Relaxed structures from a DFT study of the intrinsic stacking fault on (111) in a random fcc Ag0.917In0.083 alloy

They can include metastable forms and reference structures, such as a clean host or a free molecule. Learned potentials proposed many of the starting structures, and made any amorphous part.

The alloy (Ag66In6), relaxed in r2SCAN:
72
Lattice="8.7672 -5.0618 0 0 10.1235 0 1.4612 0.8436 14.341" pbc="T T T"
Ag 5.84 -1.685 1.188
Ag 8.744 -1.692 1.19
Ag 1.448 0.828 1.2
Ag 4.391 0.839 1.211
Ag 7.323 0.851 1.212
In 2.913 3.374 1.171
Ag 5.876 3.369 1.182
Ag 8.779 3.372 1.201
Ag 1.449 5.922 1.182
Ag 4.379 5.913 1.167
Ag 7.316 5.894 1.182
Ag 2.914 8.444 1.183
Ag 2.9 6.803 3.533
Ag 8.783 -3.377 3.587
Ag 4.375 -0.813 3.586
Ag 7.311 -0.816 3.583
Ag 2.922 1.676 3.585
Ag 5.857 1.686 3.586
Ag 8.764 1.703 3.573
Ag 1.435 4.223 3.56
Ag 4.401 4.196 3.559
Ag 7.323 4.201 3.581
In 5.863 6.764 3.572
Ag 1.457 9.298 3.582
In 2.902 5.132 5.888
Ag 7.314 -2.516 5.985
Ag 2.92 0.012 5.966
Ag 5.844 0.016 5.975
Ag 8.735 0.017 5.957
Ag 1.445 2.525 5.955
Ag 4.401 2.522 5.952
Ag 7.308 2.536 5.965
Ag 5.872 5.059 5.975
Ag 8.772 5.066 5.975
Ag 1.441 7.636 5.962
Ag 4.389 7.639 5.985
Ag 1.443 0.825 8.346
Ag 4.4 0.818 8.348
Ag 7.305 0.844 8.347
Ag 8.76 3.375 8.349
Ag 5.848 -1.688 8.357
Ag 8.741 -1.683 8.354
In 2.929 3.372 8.363
Ag 5.875 3.372 8.358
Ag 1.438 5.93 8.362
Ag 4.403 5.928 8.359
Ag 7.306 5.907 8.354
Ag 2.916 8.438 8.354
Ag 8.742 -3.392 10.748
Ag 4.401 -0.889 10.74
Ag 7.307 -0.865 10.727
Ag 5.856 1.674 10.735
Ag 8.771 1.69 10.727
Ag 7.304 4.214 10.741
Ag 2.925 6.748 10.748
Ag 5.851 6.737 10.741
Ag 1.439 9.244 10.737
In 2.916 1.609 10.834
Ag 1.446 4.232 10.76
Ag 4.395 4.235 10.758
Ag 5.841 -1.717 13.131
Ag 8.768 -1.721 13.139
In 7.328 0.833 13.143
Ag 2.913 3.374 13.139
Ag 5.851 3.378 13.121
Ag 8.785 3.375 13.146
Ag 1.483 5.905 13.134
Ag 4.381 5.916 13.114
Ag 7.302 5.891 13.134
Ag 2.925 8.429 13.142
Ag 1.436 0.815 13.182
Ag 4.391 0.823 13.178

The alloy (Ag66In6), relaxed in r2SCAN:
72
Lattice="8.7672 -5.0618 0 0 10.1235 0 -1.4612 0.8436 14.343" pbc="T T T"
Ag 5.812 -3.349 1.196
Ag 1.475 -0.843 1.215
Ag 4.375 -0.839 1.204
Ag 7.309 -0.835 1.192
Ag 0.011 1.694 1.189
Ag 2.901 1.677 1.23
Ag 5.852 1.656 1.204
Ag 1.461 4.225 1.195
In 7.306 4.209 1.201
Ag 4.356 4.253 1.23
Ag 0.014 6.73 1.203
Ag 2.912 6.768 1.204
In 7.303 -2.521 3.607
Ag 2.93 -0.008 3.595
Ag 5.843 0.012 3.597
Ag 1.47 2.524 3.574
Ag 4.41 2.511 3.552
Ag 7.314 2.518 3.607
Ag 0.016 5.085 3.591
Ag 2.915 5.087 3.573
Ag 5.832 5.054 3.61
Ag 1.469 7.596 3.602
Ag 4.362 7.604 3.605
Ag 0.019 10.107 3.617
In 2.99 3.351 5.906
Ag 2.921 -1.686 5.989
Ag 5.839 -1.681 6.009
Ag 1.46 0.811 5.983
Ag 4.404 0.814 5.975
Ag 7.316 0.842 5.977
Ag 0.004 3.371 5.996
Ag 5.888 3.369 5.981
Ag 1.469 5.93 5.976
Ag 4.4 5.931 5.982
Ag 7.312 5.893 6.008
Ag 0.006 8.429 5.988
Ag 5.873 1.67 8.336
Ag 5.847 -3.372 8.378
Ag 4.378 -0.854 8.367
Ag 7.278 -0.851 8.379
Ag -0.017 1.665 8.389
Ag 2.912 1.657 8.353
Ag 4.409 4.241 8.352
Ag 7.314 4.222 8.371
In 1.414 4.252 8.429
Ag -0.008 6.778 8.369
Ag 2.935 6.778 8.381
Ag 1.456 9.276 8.372
In 4.436 2.498 10.71
Ag 4.384 -2.525 10.76
Ag 7.294 -2.539 10.77
Ag 2.908 -0.027 10.751
Ag 5.855 -0.034 10.754
Ag 1.439 2.501 10.778
Ag 7.342 2.531 10.755
Ag -0.028 5.073 10.798
Ag 2.937 5.09 10.779
Ag 5.861 5.081 10.756
Ag 1.462 7.603 10.761
Ag -0.004 10.114 10.763
Ag 7.311 -4.217 13.136
Ag 2.911 -1.679 13.146
Ag 5.837 -1.681 13.149
Ag 5.859 3.362 13.138
Ag -0.003 8.434 13.15
Ag 1.434 0.819 13.162
Ag 4.381 0.814 13.154
Ag 7.299 0.839 13.161
Ag -0.04 3.373 13.152
In 2.856 3.397 13.219
Ag 1.44 5.944 13.154
Ag 4.376 5.946 13.151

The alloy (Ag66In6), relaxed in r2SCAN:
72
Lattice="8.7672 -5.0618 0 0 10.1235 0 0 -1.6873 14.3424" pbc="T T T"
In 0.01 8.386 1.128
Ag 7.3 -4.199 1.187
Ag 2.946 -1.707 1.187
Ag 5.836 -1.702 1.184
Ag 8.756 -1.683 1.197
Ag 4.378 0.823 1.214
Ag 7.289 0.812 1.197
Ag 1.465 0.86 1.195
Ag 2.897 3.389 1.244
Ag 5.838 3.375 1.221
Ag 1.475 5.878 1.198
Ag 4.387 5.902 1.201
Ag 5.87 -0.015 3.545
Ag 4.381 -2.527 3.588
Ag 7.292 -2.504 3.591
Ag 2.93 0 3.568
Ag 7.302 2.515 3.593
Ag 1.478 2.563 3.592
Ag 4.389 2.551 3.575
Ag 0.011 5.057 3.592
Ag 2.931 5.076 3.605
Ag 5.821 5.082 3.601
Ag 1.468 7.574 3.601
In 8.757 -5.011 3.66
In 4.448 0.832 5.914
Ag 7.287 -4.201 6.022
Ag 2.914 -1.713 5.976
Ag 5.86 -1.705 5.976
Ag 7.348 0.841 5.968
Ag 1.471 0.85 6.01
Ag 0.01 3.378 5.975
Ag 2.933 3.403 5.977
Ag 5.865 3.405 5.982
Ag 1.469 5.901 5.982
Ag 4.381 5.913 5.992
Ag 0.002 8.427 6.008
Ag 7.333 -0.856 8.331
Ag 5.87 1.713 8.348
Ag 5.839 -3.38 8.375
Ag 8.735 -3.375 8.385
Ag 1.442 -0.862 8.387
Ag 4.366 -0.87 8.35
In 2.877 1.72 8.434
Ag 1.454 4.246 8.37
Ag 4.4 4.247 8.38
Ag 7.311 4.225 8.383
Ag 2.917 6.745 8.367
Ag 0.007 6.751 8.357
In 5.891 -0.033 10.697
Ag 7.325 2.55 10.744
Ag 0.032 5.062 10.746
Ag 1.456 7.586 10.748
Ag 8.76 -5.063 10.774
Ag 4.368 -2.56 10.751
Ag 7.313 -2.559 10.761
Ag 2.897 -0.025 10.783
Ag 1.435 2.543 10.8
Ag 4.402 2.558 10.781
Ag 2.929 5.067 10.756
Ag 5.851 5.065 10.764
Ag 7.298 -4.213 13.149
Ag 2.902 -1.718 13.149
Ag 7.297 0.837 13.121
Ag 8.765 3.384 13.123
Ag 1.48 5.888 13.109
Ag 4.386 5.898 13.139
Ag 5.834 -1.716 13.154
Ag 8.757 -1.691 13.156
Ag 1.419 0.847 13.163
In 4.32 0.856 13.217
Ag 2.907 3.393 13.155
Ag 5.853 3.4 13.155

The alloy (Ag66In6), relaxed in r2SCAN:
72
Lattice="8.7672 -5.0618 0 0 10.1235 0 1.4612 0.8436 14.3425" pbc="T T T"
Ag 5.837 -1.689 1.185
Ag 8.759 -1.676 1.18
Ag 4.383 0.824 1.217
Ag 7.295 0.818 1.192
Ag 1.475 0.851 1.179
Ag 2.901 3.396 1.239
Ag 5.832 3.384 1.213
In 8.769 3.361 1.179
Ag 1.471 5.891 1.192
Ag 4.376 5.913 1.198
Ag 7.286 5.928 1.172
Ag 2.942 8.427 1.184
In 8.783 -3.354 3.596
Ag 4.392 -0.859 3.58
Ag 7.296 -0.833 3.581
Ag 2.948 1.678 3.591
Ag 5.843 1.658 3.563
Ag 8.77 1.676 3.591
Ag 1.465 4.245 3.594
Ag 4.37 4.225 3.579
Ag 7.308 4.222 3.564
Ag 2.925 6.746 3.589
Ag 5.825 6.751 3.577
Ag 1.502 9.27 3.599
In 5.883 3.335 5.917
Ag 5.844 -1.689 5.985
Ag 8.773 -1.67 6.003
Ag 1.478 0.838 5.998
Ag 4.381 0.808 5.974
Ag 7.325 0.812 5.974
Ag 2.907 3.371 5.978
Ag 8.807 3.37 5.971
Ag 1.469 5.91 5.971
Ag 4.381 5.926 5.97
Ag 7.316 5.92 5.984
Ag 2.936 8.431 5.977
Ag 8.791 1.674 8.334
Ag 7.326 4.241 8.349
Ag 8.773 -3.368 8.372
Ag 7.301 -0.853 8.369
Ag 4.38 -0.848 8.372
Ag 2.907 1.667 8.379
Ag 5.832 1.655 8.353
Ag 1.431 4.219 8.378
In 4.335 4.251 8.418
Ag 2.911 6.782 8.372
Ag 5.856 6.776 8.377
Ag 1.472 9.284 8.361
In 7.353 2.499 10.705
Ag 8.783 5.084 10.742
Ag 7.31 -2.526 10.76
Ag 2.918 -0.003 10.753
Ag 5.833 -0.028 10.752
Ag 8.776 -0.03 10.759
Ag 1.451 2.528 10.762
Ag 4.363 2.507 10.778
Ag 2.898 5.078 10.793
Ag 5.854 5.091 10.774
Ag 1.49 7.596 10.752
Ag 4.389 7.6 10.762
Ag 5.846 -1.689 13.144
Ag 8.761 -1.68 13.145
Ag 4.373 0.82 13.148
Ag 1.455 0.859 13.124
Ag 8.766 3.378 13.132
Ag 7.307 5.939 13.147
Ag 2.93 8.43 13.123
Ag 7.302 0.818 13.157
Ag 2.886 3.381 13.155
In 5.794 3.407 13.217
Ag 1.453 5.908 13.154
Ag 4.364 5.935 13.156

The alloy (Ag66In6), relaxed in r2SCAN:
72
Lattice="8.7672 -5.0618 0 0 10.1235 0 -1.4612 0.8436 14.3337" pbc="T T T"
Ag 7.284 -4.198 1.177
Ag 2.94 -1.694 1.191
Ag 5.836 -1.687 1.19
Ag 4.383 0.827 1.223
Ag 7.293 0.821 1.199
Ag 1.473 0.853 1.181
Ag -0.008 3.39 1.178
Ag 2.897 3.394 1.235
Ag 5.83 3.385 1.22
Ag 1.465 5.893 1.193
Ag 4.376 5.915 1.201
In 0 8.426 1.18
Ag 4.386 -0.856 3.579
Ag 7.294 -0.83 3.578
In 0.001 1.703 3.592
Ag 2.938 1.679 3.579
Ag 5.854 1.677 3.574
Ag 1.464 4.248 3.592
Ag 4.383 4.231 3.576
Ag 7.294 4.214 3.595
Ag 0.003 6.74 3.593
Ag 2.928 6.748 3.583
Ag 5.825 6.752 3.576
Ag 1.487 9.262 3.592
Ag 4.388 -2.528 5.964
Ag 7.292 -2.527 5.991
Ag 2.922 -0.031 5.979
Ag 5.853 -0.024 5.963
Ag 1.461 2.525 5.978
In 4.408 2.53 5.966
Ag 7.338 2.53 5.97
Ag -0.015 5.073 5.963
Ag 2.934 5.091 5.958
Ag 5.857 5.087 5.975
Ag 1.467 7.591 5.975
Ag 0.008 10.105 5.983
Ag 5.883 1.669 8.336
Ag 5.85 -3.364 8.366
Ag 4.387 -0.862 8.365
Ag 7.285 -0.844 8.375
Ag 2.903 1.647 8.358
Ag -0.012 1.663 8.367
In 1.438 4.233 8.359
Ag 7.32 4.228 8.355
Ag 4.405 4.257 8.356
Ag -0.003 6.775 8.375
Ag 2.941 6.774 8.369
Ag 1.458 9.268 8.369
In 4.436 2.494 10.686
Ag 5.865 5.084 10.743
Ag 4.389 -2.531 10.761
Ag 7.303 -2.537 10.754
Ag 2.914 -0.034 10.751
Ag 5.856 -0.032 10.761
Ag 1.439 2.51 10.762
Ag 7.34 2.536 10.752
Ag -0.012 5.069 10.772
Ag 2.932 5.086 10.762
Ag 1.471 7.598 10.761
Ag 0.001 10.12 10.752
Ag 7.301 -4.208 13.119
Ag 2.925 -1.689 13.143
Ag 5.84 -1.682 13.134
Ag 1.447 0.819 13.143
Ag 7.302 0.842 13.14
Ag -0.04 3.378 13.138
Ag 5.841 3.374 13.127
Ag 1.445 5.933 13.147
Ag 4.384 5.936 13.144
Ag 0.009 8.429 13.117
Ag 4.377 0.82 13.154
In 2.863 3.393 13.21

The alloy (Ag66In6), relaxed in r2SCAN:
72
Lattice="8.7672 -5.0618 0 0 10.1235 0 0 -1.6873 14.3376" pbc="T T T"
Ag 7.279 -4.201 1.176
Ag 2.94 -1.692 1.195
Ag 5.836 -1.686 1.182
Ag 8.76 -1.676 1.176
Ag 1.47 0.85 1.179
Ag 4.383 0.828 1.206
Ag 7.299 0.818 1.19
Ag 2.901 3.391 1.221
Ag 5.832 3.386 1.208
In 8.766 3.354 1.183
Ag 1.472 5.892 1.199
Ag 4.376 5.915 1.198
Ag 5.827 -3.37 3.577
Ag 1.488 -0.861 3.596
Ag 4.391 -0.854 3.574
Ag 7.295 -0.83 3.573
In 0.001 1.708 3.589
Ag 2.936 1.676 3.564
Ag 5.866 1.671 3.551
Ag 1.468 4.244 3.582
Ag 4.384 4.234 3.565
Ag 7.297 4.212 3.592
Ag 0.007 6.738 3.596
Ag 2.931 6.748 3.589
In 4.443 2.511 5.915
Ag 4.383 -2.532 5.957
Ag 7.298 -2.527 5.98
Ag 0.01 -0.012 5.984
Ag 2.924 -0.028 5.973
Ag 5.865 -0.025 5.957
Ag 1.464 2.531 5.984
Ag 7.349 2.531 5.967
Ag 0.003 5.062 5.96
Ag 2.928 5.079 5.961
Ag 5.861 5.082 5.971
Ag 1.469 7.588 5.968
Ag 5.838 -1.713 8.324
Ag 4.381 0.833 8.349
Ag 7.334 0.856 8.324
Ag 7.307 -4.227 8.362
Ag 2.92 -1.687 8.354
Ag 8.732 -1.695 8.359
Ag 1.44 0.826 8.374
In 2.874 3.402 8.429
Ag 5.872 3.382 8.364
Ag 1.453 5.938 8.352
Ag 4.389 5.926 8.356
Ag 0.011 8.441 8.357
Ag 2.895 -0.008 10.746
In 5.893 -0.028 10.68
Ag 7.327 2.548 10.735
Ag 1.46 7.602 10.747
Ag 8.756 -5.067 10.753
Ag 4.379 -2.551 10.753
Ag 7.314 -2.563 10.757
Ag 1.434 2.519 10.785
Ag 4.386 2.541 10.76
Ag 0.035 5.069 10.751
Ag 2.929 5.088 10.785
Ag 5.847 5.061 10.755
Ag 7.298 -4.214 13.141
Ag 2.906 -1.708 13.139
Ag 5.839 -1.704 13.149
Ag 8.764 -1.687 13.15
Ag 1.418 0.843 13.142
Ag 7.303 0.843 13.125
Ag 5.843 3.403 13.136
Ag 8.757 3.387 13.125
Ag 1.469 5.901 13.13
In 4.324 0.863 13.195
Ag 2.902 3.4 13.152
Ag 4.384 5.906 13.152

The alloy (Ag66In6), relaxed in r2SCAN:
72
Lattice="8.7672 -5.0618 0 0 10.1235 0 1.4612 0.8436 14.3473" pbc="T T T"
Ag 5.84 -1.682 1.182
Ag 8.764 -1.675 1.178
Ag 4.388 0.834 1.192
Ag 7.307 0.819 1.181
Ag 1.478 0.855 1.173
Ag 2.906 3.395 1.209
Ag 5.843 3.394 1.211
In 8.771 3.363 1.177
Ag 1.476 5.895 1.192
Ag 4.38 5.921 1.192
Ag 7.282 5.926 1.175
Ag 2.944 8.437 1.189
Ag 5.869 1.666 3.537
In 8.772 -3.361 3.588
Ag 4.393 -0.853 3.569
Ag 7.298 -0.83 3.574
Ag 2.939 1.678 3.556
Ag 8.778 1.678 3.592
Ag 1.471 4.245 3.576
Ag 4.385 4.238 3.555
Ag 7.299 4.214 3.596
Ag 2.931 6.753 3.581
Ag 5.83 6.758 3.581
Ag 1.485 9.262 3.593
In 4.441 2.503 5.905
Ag 7.296 -2.527 5.987
Ag 2.92 -0.035 5.959
Ag 5.866 -0.032 5.956
Ag 8.772 -0.003 5.958
Ag 1.463 2.529 5.978
Ag 7.345 2.524 5.964
Ag 8.773 5.046 5.988
Ag 2.925 5.085 5.952
Ag 5.856 5.084 5.967
Ag 1.465 7.585 5.967
Ag 4.383 7.59 5.962
Ag 5.835 -1.697 8.348
Ag 4.365 0.807 8.329
Ag 7.321 0.827 8.325
Ag 5.862 3.393 8.347
Ag 1.445 5.935 8.348
Ag 2.914 8.427 8.348
Ag 8.733 -1.693 8.355
Ag 1.44 0.819 8.363
In 2.87 3.408 8.416
Ag 8.771 3.375 8.356
Ag 4.389 5.932 8.359
Ag 7.305 5.906 8.361
Ag 4.361 -0.878 10.738
Ag 7.317 -0.879 10.745
In 5.854 1.63 10.695
Ag 8.787 1.679 10.739
Ag 7.317 4.239 10.736
Ag 2.913 6.751 10.748
Ag 5.842 6.758 10.742
Ag 1.453 9.27 10.742
Ag 8.761 -3.378 10.756
Ag 2.896 1.658 10.767
Ag 1.435 4.226 10.783
Ag 4.387 4.243 10.77
Ag 5.845 -1.688 13.148
Ag 8.765 -1.68 13.149
Ag 4.376 0.829 13.141
Ag 7.319 0.823 13.148
Ag 1.454 0.861 13.132
Ag 2.893 3.389 13.146
Ag 8.769 3.373 13.121
Ag 1.462 5.91 13.143
Ag 4.361 5.941 13.142
Ag 7.308 5.94 13.139
Ag 2.93 8.435 13.123
In 5.834 3.425 13.201
